Relaxed point defects in GeMgHgTe4 (I-4)

Each is one defect in a periodic cell, named by the atoms that it adds and removes. Nearby atoms may have rearranged, and its site needn't be the most stable one. Unless it was free, the lattice is the bulk crystal's, which may come from another functional.

One interstitial Ag atom (AgGe2Hg2Mg2Te8, net moment 0.5 μB), relaxed in r2SCAN+rVV10 with the lattice free:
15
Lattice="-0.0143 6.1906 0.0001 -6.3095 -6.1744 -0.0004 -12.6198 -12.3489 12.2066" pbc="T T T"
Te -1.806 -1.189 1.545
Te -4.7 1.349 1.545
Hg -6.408 -3.008 2.698
Te -8.22 -4.726 4.404
Te -4.595 -1.289 4.404
Ag -6.408 -3.008 5.624
Ge -9.556 -9.19 6.078
Mg -6.401 -6.103 6.124
Te -11.214 -10.517 7.773
Te -14.221 -7.847 7.773
Hg -15.872 -12.269 9.308
Te -13.996 -10.605 10.556
Te -11.439 -7.76 10.557
Mg -15.865 -15.365 12.124
Ge -12.711 -12.277 12.159
